Relaxed surfaces of CaMnO3 (Pnma)

Miller indices refer to the conventional cell with roughly a = 5.3 Å, b = 7.4 Å, c = 5.2 Å. A slab's termination, or an adsorbate's site, needn't be the most stable one. Unless it was free, the lattice is the bulk crystal's, which may come from another functional.

A (121) slab (16 Ca, 16 Mn and 48 O atoms), relaxed in r2SCAN:
80
Lattice="7.4305 0 0 -0.0396 10.5007 0 0 0 25.2221" pbc="T T F"
O 3.654 1.576 7.674
O 7.35 3.672 7.685
O 3.8 6.813 7.71
O 7.343 8.9 7.697
O 1.867 5.221 8.328
Ca 1.837 2.677 8.502
O 5.634 0.24 8.616
Ca 5.529 2.65 8.596
Ca 1.934 7.892 8.626
O 1.875 10.288 8.577
Mn 3.71 0.209 8.728
Mn 0.057 5.033 8.747
Ca 5.645 7.746 8.726
Mn 7.383 10.27 8.727
O 5.579 5.231 8.849
Mn 3.673 5.45 8.757
O 3.507 3.683 9.747
O 0.186 6.802 9.71
O 3.922 8.944 9.729
O 0.283 1.524 9.775
O 3.562 1.04 10.291
O 0.236 4.182 10.289
O 3.48 6.319 10.282
O 7.217 9.426 10.282
O 5.598 2.617 10.922
Ca 5.504 0.092 11.217
Ca 1.719 0.068 11.253
Mn 0.022 2.569 11.287
Mn 3.743 2.666 11.281
Ca 5.712 5.181 11.343
O 5.585 7.514 11.271
Mn 0.012 7.802 11.269
Mn 3.727 7.92 11.271
O 1.869 8.224 11.276
Ca 1.969 5.111 11.477
O 1.882 2.611 11.653
O 7.209 1.095 12.396
O 3.938 4.148 12.382
O 0.252 6.34 12.378
O 3.992 9.347 12.423
O 3.996 1.505 12.826
O 7.173 3.753 12.799
O 3.483 6.76 12.844
O 7.227 8.952 12.84
O 1.853 10.489 13.569
Ca 1.766 7.989 13.745
Mn 3.752 0.031 13.935
O 1.866 4.876 13.946
Ca 5.454 7.919 13.88
Mn -0.008 10.434 13.941
Ca 2.055 2.532 13.969
Ca 5.701 2.507 14.006
Mn 0.008 5.18 13.951
Mn 3.723 5.298 13.953
O 5.58 5.586 13.951
O 5.568 10.483 14.3
O 0.213 1.559 14.931
O 3.948 3.674 14.941
O 0.255 6.781 14.94
O 3.499 8.918 14.934
O 3.492 1.075 15.447
O 7.243 4.156 15.493
O 3.549 6.298 15.512
O 0.228 9.417 15.475
O 5.586 7.869 16.373
Mn 0.064 2.391 16.494
Mn 3.783 2.83 16.495
Ca 5.52 5.354 16.496
Mn 0.062 7.65 16.465
Mn 3.678 8.067 16.476
O 5.571 2.36 16.607
O 1.86 2.812 16.645
Ca 1.801 5.208 16.596
Ca 5.636 10.45 16.627
Ca 1.898 10.423 16.72
O 1.868 7.879 16.894
O 0.12 1.024 17.549
O 3.823 4.2 17.525
O 7.366 6.287 17.513
O 3.815 9.428 17.538

A (100) slab (8 Ca, 8 Mn and 24 O atoms), relaxed in r2SCAN:
40
Lattice="5.2401 0 0 0 7.4199 0 0 0 25.1652" pbc="T T F"
O 1.048 3.824 7.645
O 1.048 7.306 7.645
Ca 0.072 1.855 8.451
O 2.916 5.565 8.477
O 2.475 1.855 8.621
Mn 2.417 3.774 8.674
Mn 2.417 7.356 8.674
Ca 5.209 5.565 8.764
O 4.202 0.204 9.693
O 4.202 3.506 9.693
O 1.587 3.962 10.231
O 1.587 7.168 10.231
Ca 2.709 1.855 11.019
Mn 5.199 3.716 11.236
O 4.905 5.565 11.195
Mn 5.199 7.414 11.236
O 0.367 1.855 11.26
Ca 2.613 5.565 11.551
O 3.734 0.256 12.349
O 3.734 3.454 12.349
O 1.114 3.966 12.816
O 1.114 7.164 12.816
Ca 5.233 1.855 13.614
Mn 2.579 0.006 13.929
Mn 2.579 3.704 13.929
O 2.988 5.565 13.905
O 2.285 1.855 13.971
Ca 0.089 5.565 14.146
O 4.207 0.252 14.934
O 4.207 3.458 14.934
O 1.582 3.914 15.472
O 1.582 7.216 15.472
Ca 2.589 1.855 16.401
Mn 5.037 0.064 16.491
Mn 5.037 3.646 16.491
O 5.095 5.565 16.544
O 0.295 1.855 16.689
Ca 2.692 5.565 16.714
O 3.668 0.114 17.52
O 3.668 3.596 17.52

A (011) slab (12 Ca, 12 Mn and 36 O atoms, net moment 4 μB), relaxed in r2SCAN:
60
Lattice="5.2681 0 0 0 9.0837 0 0 0 29.4212" pbc="T T F"
O 2.562 1.237 6.951
Mn 2.537 1.5 8.505
O 2.893 3.119 8.984
O 0.991 1.225 9.273
Ca 0.036 3.584 9.261
O 3.614 0.487 9.429
O 1.464 5.458 9.425
Ca 2.814 7.279 9.444
O 4.059 5.429 9.663
Mn 5.225 0.055 10.445
Mn 2.672 4.576 10.421
O 1.493 8.216 11.044
O 1.167 3.578 11.216
Ca 0.19 6.031 11.448
O 4.134 7.936 11.372
O 3.82 3.445 11.514
Ca 2.457 1.563 11.56
O 2.555 5.836 11.784
O 0.009 1.317 11.894
Mn 2.63 7.572 12.536
Mn 0 2.998 12.557
O 2.699 0.183 13.337
O 5.224 4.761 13.348
O 1.124 7.175 13.573
O 1.53 2.578 13.669
Ca 2.842 4.504 13.664
Ca 5.065 9.075 13.745
O 3.76 6.941 13.893
O 4.137 2.375 14.001
Mn 0.011 6.047 14.671
Mn 2.645 1.548 14.75
O 1.503 5.22 15.42
O 1.125 0.653 15.528
Ca 2.43 7.603 15.676
O 3.758 0.42 15.848
Ca 0.208 3.091 15.758
O 4.164 5.017 15.753
O 2.59 2.833 16.074
O 0.065 7.411 16.084
Mn 5.265 0.023 16.885
Mn 2.634 4.597 16.864
O 2.643 6.278 17.527
O 5.189 1.759 17.637
O 1.185 4.15 17.907
Ca 5.091 6.031 17.861
Ca 2.824 1.564 17.973
O 1.5 8.742 18.049
O 3.801 4.017 18.206
O 4.127 8.462 18.378
Mn 0.038 3.019 19.001
Mn 2.591 7.54 18.976
O 1.425 2.166 19.758
Ca 0.18 0.315 19.978
O 4.098 2.137 19.996
O 0.98 7.108 19.992
O 3.625 6.37 20.148
Ca 2.67 4.01 20.16
O 0.259 4.476 20.437
Mn 5.172 6.095 20.916
O 5.196 6.357 22.47

A (001) slab (8 Ca, 8 Mn and 24 O atoms), relaxed in r2SCAN:
40
Lattice="5.2681 0 0 0 7.4199 0 0 0 25.103" pbc="T T F"
O 4.223 0.087 7.657
O 4.223 3.622 7.656
O 2.529 5.564 8.304
Ca 5.255 5.564 8.449
Ca 0.114 1.854 8.605
Mn 2.848 3.743 8.681
Mn 2.848 7.385 8.681
O 2.523 1.854 8.773
O 1.055 3.906 9.699
O 1.055 7.223 9.699
O 3.674 3.944 10.229
O 3.673 7.185 10.229
O 5.144 1.855 10.884
Mn 0.028 0.003 11.229
Ca 2.775 1.855 11.238
Mn 0.028 3.707 11.229
Ca 2.376 5.565 11.228
O 0.043 5.565 11.585
O 1.502 0.256 12.318
O 1.502 3.454 12.318
O 4.136 0.256 12.785
O 4.136 3.454 12.785
O 2.677 5.565 13.518
Mn 2.662 0.003 13.874
Ca 0.14 1.855 13.865
Mn 2.662 3.707 13.874
Ca 5.01 5.565 13.875
O 2.51 1.855 14.219
O 1.039 3.945 14.874
O 1.04 7.185 14.874
O 3.689 3.907 15.404
O 3.689 7.224 15.404
O 5.157 1.856 16.33
Mn 0.213 3.744 16.422
Mn 0.214 7.387 16.422
Ca 2.749 1.856 16.498
Ca 2.62 5.566 16.654
O 5.163 5.566 16.799
O 1.589 0.088 17.447
O 1.589 3.623 17.446

A (101) slab (12 Ca, 12 Mn and 36 O atoms), relaxed in r2SCAN with the first 20 atoms held:
60
Lattice="7.4199 0 0 0 7.4305 0 0 0 24.7625" pbc="T T F"
O 3.971 1.797 11.239
O 7.159 1.797 11.239
O 1.855 3.446 11.225
O 5.565 7.08 11.306
Mn 0 3.656 11.517
Mn 3.71 3.656 11.517
Mn 0 7.371 11.517
Mn 3.71 7.371 11.517
O 1.855 0.232 11.728
O 5.565 3.866 11.809
O 0.261 5.515 11.796
O 3.449 5.515 11.796
Ca 5.565 1.901 13.212
Ca 5.565 5.667 13.263
O 3.971 0.209 13.378
O 7.159 0.209 13.378
O 0.261 3.367 13.372
O 3.449 3.367 13.372
Ca 1.855 1.675 13.537
Ca 1.855 5.34 13.487
O 5.565 3.507 7.629
O 3.853 5.527 7.585
O 7.278 5.528 7.585
O 1.855 7.311 7.561
Mn 3.728 3.696 7.918
Mn 7.401 3.696 7.918
Mn 0.053 7.337 7.895
Mn 3.655 7.337 7.895
O 5.566 0.069 7.998
O 0.107 1.816 8.042
O 3.604 1.816 8.041
O 1.856 3.763 8.031
Ca 5.565 1.887 9.422
Ca 5.565 5.63 9.365
Ca 1.855 1.702 9.59
O 3.976 3.973 9.672
O 7.154 3.974 9.672
Ca 1.855 5.381 9.682
O 0.28 7.09 9.658
O 3.43 7.09 9.658
O 3.97 5.494 15.042
O 7.16 5.494 15.042
O 1.855 7.113 15.047
O 5.565 3.36 15.06
Mn 3.713 3.641 15.28
Mn 7.417 3.641 15.28
Mn 3.724 7.356 15.291
Mn 7.406 7.356 15.291
O 0.243 1.777 15.502
O 3.467 1.777 15.502
O 1.855 3.889 15.453
O 5.565 0.134 15.558
Ca 5.565 1.985 16.884
Ca 5.565 5.529 16.852
Ca 1.855 1.626 17.024
Ca 1.855 5.546 16.962
O 3.904 3.786 17.132
O 7.226 3.786 17.132
O 0.198 7.19 17.147
O 3.512 7.19 17.147

A (201) slab (20 Ca, 20 Mn and 60 O atoms), relaxed in r2SCAN with the first 34 atoms held:
100
Lattice="7.4199 0 0 0 11.7298 0 0 0 26.7375" pbc="T T F"
Ca 1.855 8.125 11.338
O 5.565 2.607 11.359
O 3.971 0.464 11.473
O 7.159 0.464 11.473
O 3.971 6.684 11.651
O 7.159 6.684 11.651
Ca 5.565 4.776 12.167
O 5.565 10.179 12.217
Mn 0 10.522 12.325
Mn 3.71 10.522 12.325
O 1.855 10.865 12.433
Ca 1.855 4.538 12.483
O 0.261 2.63 12.999
O 3.449 2.63 12.999
O 0.261 8.849 13.177
O 3.449 8.849 13.177
Ca 5.565 1.189 13.312
O 1.855 6.706 13.291
Mn 0 6.998 13.502
Mn 3.71 6.998 13.502
Ca 1.855 1.077 13.692
O 5.565 7.289 13.712
O 3.971 5.146 13.826
O 7.159 5.146 13.826
O 3.971 11.366 14.005
O 7.159 11.366 14.005
Ca 5.565 9.458 14.521
O 5.565 3.131 14.57
Mn 0 3.474 14.679
Mn 3.71 3.474 14.679
O 1.855 3.817 14.787
Ca 1.855 9.219 14.837
O 0.261 7.311 15.352
O 3.449 7.311 15.352
O 5.565 1.188 7.35
O 1.855 1.46 7.561
Mn 0.014 1.036 7.712
Mn 3.697 1.038 7.714
Ca 1.855 6.744 7.925
O 0.242 4.992 8.298
O 3.468 4.992 8.298
O 1.855 9.002 8.449
O 0.152 11.096 8.403
O 3.558 11.094 8.401
Ca 5.564 3.705 8.589
Mn 0.019 9.306 8.9
Mn 3.69 9.306 8.9
Ca 1.856 3.46 9.019
O 3.893 7.506 9.014
O 7.236 7.506 9.013
O 5.565 9.565 9.027
O 3.966 2.116 9.283
O 7.162 2.115 9.285
Ca 5.565 0.045 9.81
O 5.565 5.489 9.918
Mn 3.718 5.8 9.908
Mn 7.412 5.799 9.907
O 1.855 6.157 10.094
Ca 1.855 11.57 10.085
O 0.325 9.664 10.614
O 3.385 9.664 10.614
O 1.854 2.005 10.909
O 0.263 4.172 10.853
O 3.447 4.172 10.854
Ca 5.564 8.139 10.946
Mn 3.717 2.339 11.123
Mn 7.411 2.34 11.118
Ca 5.556 5.999 15.603
O 0.265 1.867 15.657
O 3.445 1.862 15.657
O 1.858 11.398 15.696
Ca 1.831 5.852 15.894
Mn 0.022 11.705 15.955
Mn 3.693 11.705 15.957
O 5.568 0.27 16.104
O 3.984 9.826 16.2
O 7.171 9.829 16.193
O 4.102 4.376 16.321
O 7.045 4.39 16.347
Ca 5.541 2.392 16.964
O 5.593 7.837 16.96
Mn 0.035 8.204 17.118
Mn 3.719 8.2 17.123
O 1.879 8.493 17.092
Ca 1.841 2.049 17.457
O 0.225 0.253 17.742
O 3.49 0.254 17.742
O 1.946 4.408 17.684
Mn 3.6 4.653 17.968
Mn 7.267 4.739 18.035
Ca 5.578 10.541 17.953
O 3.57 6.445 18.095
O 0.331 6.468 18.059
Ca 1.866 10.356 18.28
O 5.65 5.115 18.42
O 3.987 3.225 18.73
O 3.975 9.011 18.719
O 7.197 9.018 18.717
O 0.08 3.275 18.78
Ca 5.596 7.294 19.136

A (112) slab (20 Ca, 20 Mn and 60 O atoms, net moment 2 μB), relaxed in r2SCAN with the first 40 atoms held:
100
Lattice="9.0999 0 0 -3.0002 10.063 0 0 0 26.0993" pbc="T T F"
O 6.912 0.499 10.918
Mn 7.575 2.259 11.146
Mn 6.075 7.291 11.146
O -0.862 4.02 11.374
Ca 4.65 1.497 11.653
O 2.387 8.522 11.697
Ca 2.925 6.257 11.818
O 4.113 3.969 11.87
O -2.588 8.986 11.879
O 0.021 1.567 11.984
O -1.546 6.519 12.032
Mn 1.5 0.426 12.264
Mn 0 5.457 12.264
O 1.546 4.396 12.496
O -0.021 9.347 12.545
O 2.588 1.929 12.649
Ca 6.175 4.658 12.71
O 4.987 6.946 12.658
O 6.713 2.393 12.831
Ca 4.45 9.418 12.876
O 0.862 6.895 13.154
Mn 3.025 3.624 13.382
Mn 1.525 8.655 13.382
O 5.188 0.353 13.611
O -0.663 4.854 13.934
Ca -1.4 7.892 13.889
O 1.063 0.302 14.107
Ca -0.125 2.59 14.055
O 3.462 5.319 14.116
O 3.071 7.963 14.22
O 4.504 2.852 14.269
Mn 6.05 1.79 14.501
Mn 4.55 6.822 14.501
O 7.596 0.728 14.733
O 6.029 5.68 14.781
Ca 3.125 0.99 14.947
O 1.937 3.278 14.895
O 5.638 8.324 14.886
Ca 1.4 5.751 15.112
O 0.663 8.789 15.068
O 8.113 2.722 6.914
O 6.487 7.608 7.127
O 1.456 1.551 7.852
O -0.111 6.49 7.927
Mn -1.209 7.793 7.942
Mn 0.227 2.694 7.989
O -0.423 9.282 8.05
Ca 6.202 1.892 8.278
O 5.382 4.33 8.274
Ca 4.595 6.691 8.375
O 3.936 9.773 8.403
O 0.787 4.173 8.61
Mn 3.027 0.913 8.851
Mn 1.549 5.971 8.901
O 2.276 7.653 8.957
O 8.466 2.111 9.416
Ca -1.46 5.072 9.433
O 3.551 2.586 9.459
O 4.594 0.204 9.598
O 3.147 5.26 9.569
O -1.799 7.654 9.604
Ca 5.996 9.892 9.593
Mn 3.116 9.162 9.841
Mn 4.601 4.105 9.863
O 4.664 8.059 10.182
O 6.077 2.933 10.296
O 5.668 5.636 10.4
O 1.917 0.563 10.466
Ca 0.275 8.372 10.535
O 0.63 6.069 10.645
Ca 1.561 3.038 10.703
O 6.891 3.221 15.415
Mn 7.551 5.002 15.611
Mn 6.046 10.016 15.595
O -0.873 6.765 15.875
Ca 4.711 4.23 16.098
O 5.399 1.216 16.195
Ca 3.014 9.032 16.235
O 0.352 1.677 16.275
O 0.063 4.362 16.421
O -1.481 9.327 16.467
O 4.046 6.739 16.692
Mn 1.374 3.112 16.831
Mn -0.074 8.207 16.845
Ca 6.225 7.4 17.106
O 1.424 6.97 17.192
O 5.142 9.73 17.224
O 2.809 1.897 17.251
O 2.643 4.554 17.261
O 6.742 5.025 17.301
Ca 7.49 2.207 17.373
Mn 4.406 1.22 17.739
O 0.936 9.568 17.747
Mn 2.841 6.18 17.824
Ca 1.182 0.551 18.237
Ca -0.329 5.458 18.315
O -0.937 7.671 18.346
O 0.544 2.89 18.449
O 5.567 1.921 18.692
O 3.134 6.378 19.361

A (211) slab (20 Ca, 20 Mn and 60 O atoms, net moment 2 μB), relaxed in r2SCAN with the first 36 atoms held:
100
Lattice="9.0837 0 0 3.0379 10.0517 0 0 0 26.2448" pbc="T T F"
O 8.237 2.559 11.059
Ca 7.556 0.338 11.237
O 4.985 7.862 11.229
Mn 4.549 1.326 11.617
Mn 6.068 6.352 11.617
Ca 1.543 2.315 11.997
O 7.152 4.843 12.005
O 0.862 0.094 12.175
O 5.86 2.515 12.281
O 2.61 4.638 12.338
Ca 3.062 7.137 12.328
O 7.379 7.481 12.378
O 8.441 9.94 12.508
Mn 7.58 3.149 12.738
Mn 9.099 8.175 12.738
O 9.756 6.41 12.969
O 3.466 1.66 13.139
O 10.819 8.869 13.099
Ca 6.052 9.213 13.149
O 9.3 3.784 13.196
O 5.214 6.205 13.302
O 8.008 1.455 13.472
Ca 4.533 3.983 13.48
Mn 1.527 4.972 13.86
Mn 3.045 9.998 13.86
Ca 7.604 5.961 14.24
O 4.129 8.488 14.248
O 6.922 3.739 14.418
O 2.837 6.16 14.524
Ca 6.085 0.731 14.572
O 1.318 1.074 14.622
O 8.671 8.284 14.581
O 2.381 3.534 14.751
Mn 3.038 1.769 14.982
Mn 4.557 6.795 14.982
O 3.695 0.003 15.212
O 6.536 6.093 7.291
O 1.053 2.847 7.712
O 4.567 0.444 7.762
Ca 1.666 5.069 7.841
O 5.479 2.461 7.89
O 2.611 7.399 7.876
Ca 3.161 9.767 7.928
Mn 6.178 0.906 8.373
O 9.854 9.193 8.41
O 7.928 1.514 8.543
Mn 7.6 5.825 8.459
O 9.147 6.581 8.472
Ca 3.114 2.077 8.571
O 3.578 4.469 8.719
O 5.19 8.967 8.831
O 7.937 4.222 8.908
Ca 4.535 6.724 8.938
Mn 9.206 2.64 9.227
Mn 10.653 7.795 9.306
Ca 7.583 8.847 9.551
O 1.201 1.212 9.699
O 6.932 6.562 9.888
O 5.697 0.983 10.111
Ca 6.055 3.413 10.088
O 1.328 3.884 10.079
O 2.821 8.926 10.052
O 2.313 6.272 10.238
Mn 3.06 4.548 10.464
Mn 4.612 9.532 10.463
O 3.725 2.746 10.702
O 4.806 5.244 10.835
O 9.46 8.054 10.847
O 3.286 0.106 10.945
Ca 9.153 5.554 11.012
Ca 9.003 2.912 15.236
O 9.538 5.309 15.311
O 4.76 2.409 15.485
O 6.225 7.403 15.54
O 11.344 9.778 15.511
Ca 10.519 7.605 15.61
O 4.844 5.074 15.751
Mn 7.635 8.646 16.229
Mn 5.953 3.763 16.312
Ca 4.695 9.574 16.38
O 3.863 7.425 16.724
O 8.954 9.899 16.781
O 2.387 1.845 16.901
Ca 2.961 4.17 16.867
O 7.224 4.871 17
O 7.83 1.98 17.11
O 8.435 7.208 17.075
Mn 9.01 5.449 17.228
Mn 7.74 0.122 17.399
O 9.755 3.823 17.597
O 6.576 9.011 17.648
Ca 4.427 1.214 17.689
O 1.838 5.962 17.711
Mn 9.627 2.045 17.759
O 5.055 3.469 17.793
Ca 6.04 6.725 17.78
O 0.365 0.307 18.145
Mn 2.887 7.217 18.175
O 10.837 8.463 18.181
O 4.007 6.894 19.304

A (120) slab (16 Ca, 16 Mn and 48 O atoms), relaxed in r2SCAN:
80
Lattice="5.2401 0 0 0 12.8867 0 0 0 26.952" pbc="T T F"
O 2.265 5.549 7.103
O 2.645 11.86 7.088
Ca 2.535 9.812 8.114
Ca 2.669 3.46 8.242
O 3.966 7.576 8.213
Mn 2.657 0.127 8.271
O 4.983 3.473 8.257
Mn 2.658 6.537 8.333
O 0.252 9.897 8.311
O 1.549 1.496 8.653
O 4.178 0.864 8.837
O 1.407 7.43 9.09
Mn 0.018 2.277 9.516
O 3.021 5.376 9.601
Mn 5.186 8.707 9.606
Ca 5.23 11.744 9.698
O 2.294 11.883 9.682
Ca 0.065 5.466 9.805
O 3.603 9.655 10.128
O 1.171 3.549 10.343
O 3.743 2.934 10.496
O 1.122 9.719 10.839
O 4.847 7.431 11.106
Ca 2.655 0.978 11.18
O 0.347 1.073 11.172
Mn 2.632 4.295 11.227
Mn 2.602 10.74 11.245
Ca 2.538 7.761 11.366
O 4.136 11.818 11.675
O 1.523 5.718 11.82
O 4.154 5.057 12.035
O 1.528 11.877 12.3
Ca 5.223 3.049 12.573
Mn 0.033 0.041 12.682
O 2.287 3.287 12.706
Mn 5.207 6.484 12.671
O 2.979 9.659 12.719
Ca 0.024 9.877 12.857
O 3.772 1.094 13.18
O 1.082 7.876 13.382
O 3.702 7.235 13.572
O 1.152 1.13 13.774
Ca 2.644 5.234 14.097
O 0.359 5.452 14.234
O 4.907 11.824 14.247
Mn 2.653 2.183 14.272
Mn 2.587 8.627 14.282
Ca 2.603 12.062 14.381
O 4.148 3.233 14.653
O 1.534 10.054 14.918
O 4.143 9.393 15.134
O 1.516 3.292 15.279
Ca 5.158 7.35 15.588
Mn 5.222 4.371 15.709
Mn 0.012 10.816 15.727
Ca 0.035 1.247 15.774
O 2.967 1.151 15.781
O 2.227 7.679 15.848
O 3.743 5.392 16.115
O 1.123 12.177 16.458
O 3.792 11.562 16.61
O 0.984 5.455 16.825
Ca 2.685 9.645 17.148
O 4.914 3.227 17.272
Ca 2.61 3.367 17.256
Mn 2.566 6.404 17.348
O 0.401 9.735 17.353
Mn 2.638 12.834 17.438
O 4.028 7.682 17.863
O 1.558 1.36 18.117
O 4.169 0.728 18.301
O 2.872 5.214 18.643
Mn 0.038 8.574 18.62
Mn 0.037 2.097 18.683
O 1.346 7.535 18.74
O 2.363 11.638 18.697
Ca 0.049 11.651 18.712
Ca 5.155 5.299 18.839
O 0.026 3.251 19.866
O 4.886 9.561 19.851

A (210) slab (20 Ca, 20 Mn and 60 O atoms), relaxed in r2SCAN:
100
Lattice="5.2401 0 0 0 15.7471 0 0 0 29.3708" pbc="T T F"
O 2.248 1.23 7.252
Mn 2.683 0.73 8.672
O 1.522 5.036 8.744
O 1.054 12.86 8.71
O 3.021 14.788 8.801
O 4.761 6.772 8.96
Ca 2.481 6.998 9.245
O 4.06 1.55 9.336
Ca 0.066 14.793 9.311
Mn 0.108 5.349 9.716
Mn 2.525 13.092 9.665
O 1.474 1.018 9.915
O 1.246 9.067 9.991
Ca 2.536 3.458 10.095
Ca 0.14 11.299 10.12
O 2.478 11.305 10.341
O 0.256 3.466 10.411
O 3.617 5.331 10.842
O 4.181 13.257 10.774
Mn 5.154 1.779 10.961
O 1.02 6.03 11.122
Mn 2.503 9.62 11.082
O 1.488 13.931 11.14
O 2.997 7.844 11.42
O 4.804 15.723 11.454
Ca 0.021 7.971 11.75
Ca 2.521 0.073 11.887
O 3.636 2.347 11.884
O 4.235 10.191 11.871
Mn 2.613 6.122 12.165
Mn 5.214 14.016 12.154
O 1.033 1.97 12.463
Ca 5.131 4.333 12.602
O 1.571 9.921 12.554
Ca 2.68 12.236 12.58
O 0.351 12.269 12.848
O 2.193 4.391 12.877
O 4.093 6.271 13.3
O 3.675 14.165 13.341
Mn 5.188 10.524 13.441
Mn 2.55 2.646 13.455
O 1.485 6.916 13.527
O 1.05 14.772 13.584
O 4.859 8.755 14
O 2.92 0.892 14.051
Ca 5.221 0.934 14.294
Ca 2.568 8.804 14.338
O 4.065 3.275 14.4
O 3.698 11.135 14.359
Mn 5.208 7.036 14.663
Mn 2.588 14.881 14.71
O 1.444 2.893 14.972
O 1.078 10.782 15.015
Ca 5.188 13.113 15.035
Ca 2.601 5.234 15.079
O 0.3 5.277 15.321
O 2.239 13.162 15.373
O 3.669 7.144 15.787
O 4.105 15 15.847
Mn 5.17 3.523 15.916
Mn 2.568 11.393 15.933
O 1.054 7.752 16.031
O 1.472 15.645 16.072
O 4.813 1.777 16.495
O 2.97 9.649 16.526
Ca 2.511 1.836 16.77
Ca 0.059 9.681 16.792
O 4.19 11.997 16.82
O 3.653 4.198 16.909
Mn 5.233 0.047 17.208
Mn 2.593 7.9 17.219
O 1.015 3.822 17.488
Ca 5.14 6.095 17.485
O 1.614 11.726 17.502
Ca 2.641 13.946 17.623
O 2.183 6.192 17.917
O 0.376 14.073 17.954
O 4.106 7.984 18.232
O 3.639 0.14 18.252
Mn 5.122 12.297 18.292
Mn 2.533 4.389 18.411
O 0.997 0.837 18.531
O 1.559 8.659 18.599
O 2.875 2.702 18.961
O 5.097 10.611 19.032
Ca 5.156 2.711 19.277
Ca 2.759 10.617 19.252
O 3.866 12.85 19.383
O 4.094 5.15 19.458
Mn 2.728 0.82 19.657
Mn 5.143 8.824 19.707
O 1.44 4.621 20.036
Ca 2.684 7.122 20.06
Ca 5.101 14.919 20.129
O 2.141 15.145 20.415
O 4.142 1.134 20.629
O 0.399 7.128 20.572
Mn 0.063 5.438 20.701
O 3.672 9.056 20.662
O 4.871 4.937 22.122

A (012) slab (20 Ca, 20 Mn and 60 O atoms, net moment 4 μB), relaxed in r2SCAN:
100
Lattice="5.2681 0 0 0 15.7377 0 0 0 28.0599" pbc="T T F"
O 5.156 6.512 7.216
O 3.448 14.414 7.205
Ca 5.015 12.885 7.967
O 1.15 11.182 8.472
Mn 0.045 7.222 8.61
O 4.962 8.926 8.601
Mn 2.686 14.92 8.598
Ca 2.56 9.304 8.726
O 4.247 2.89 8.757
O 3.813 11.209 8.761
O 2.564 0.886 9.161
Ca 0.155 1.017 9.163
O 1.045 14.395 9.158
O 1.609 7.177 9.323
Mn 5.22 10.556 9.659
Mn 2.852 2.719 9.772
O 3.757 14.085 9.78
O 4.354 6.593 9.929
O 2.57 4.485 9.963
Ca 5.178 4.4 10.329
Ca 2.44 12.172 10.32
O 1.105 2.452 10.744
O 1.514 9.835 10.69
O 0.104 12.16 10.659
Mn 2.656 6.16 10.83
Mn 0.013 13.996 10.962
O 4.14 9.779 11.088
O 5.215 0.122 11.186
O 3.725 2.334 11.276
Ca 0.179 7.914 11.615
Ca 2.876 0.038 11.664
O 1.144 5.577 11.902
O 2.644 7.746 11.86
O 1.568 13.892 11.949
Mn 2.657 9.577 12.125
Mn 0.079 1.763 12.186
O 3.853 5.334 12.307
O 4.205 13.762 12.42
O 2.696 11.475 12.491
Ca 2.482 3.559 12.802
Ca 5.083 11.332 12.84
O 1.564 1.18 13.11
O 0.15 3.382 13.107
O 1.118 9.449 13.334
Mn 0.037 5.248 13.376
Mn 2.639 13.106 13.402
O 4.216 1.029 13.499
O 3.762 9.308 13.733
O 5.229 7.097 13.773
Ca 2.844 6.967 14.015
Ca 0.21 14.903 14.045
O 1.128 12.562 14.327
O 2.595 14.774 14.287
O 1.582 5.104 14.561
Mn 2.671 0.884 14.684
Mn 0.005 8.764 14.658
O 3.752 12.422 14.726
O 4.198 4.953 14.95
O 2.784 2.75 14.953
Ca 2.449 10.539 15.22
Ca 5.116 2.574 15.258
O 1.571 8.109 15.64
O 0.062 10.395 15.569
O 1.219 0.799 15.753
Mn 2.713 4.37 15.874
Mn 0.022 12.294 15.935
O 4.202 7.979 16.111
O 3.778 0.556 16.158
O 0.009 14.125 16.2
Ca 0.242 6.095 16.396
Ca 2.813 13.956 16.445
O 1.091 3.798 16.784
O 2.581 6.011 16.874
O 1.506 12.091 16.971
Mn 2.647 7.875 17.098
Mn 0.022 15.711 17.229
O 3.739 3.681 17.316
O 2.738 9.71 17.401
O 4.148 12.035 17.37
Ca 2.544 1.733 17.731
Ca 5.074 9.698 17.74
O 5.204 1.648 18.096
O 1.719 15.278 18.131
Mn 0.218 3.414 18.288
O 1.123 7.785 18.28
Mn 2.586 11.314 18.401
O 4.243 14.694 18.737
Ca 2.789 5.116 18.897
O 5.198 5.247 18.899
O 3.679 7.475 18.901
O 1.613 3.243 19.303
O 1.179 10.662 19.298
Ca 5.194 12.566 19.334
Mn 0.052 6.95 19.462
O 2.328 12.944 19.459
Mn 2.679 14.648 19.45
O 3.784 10.688 19.588
Ca 2.381 8.986 20.093
O 2.522 15.358 20.844
O 0.814 7.457 20.855
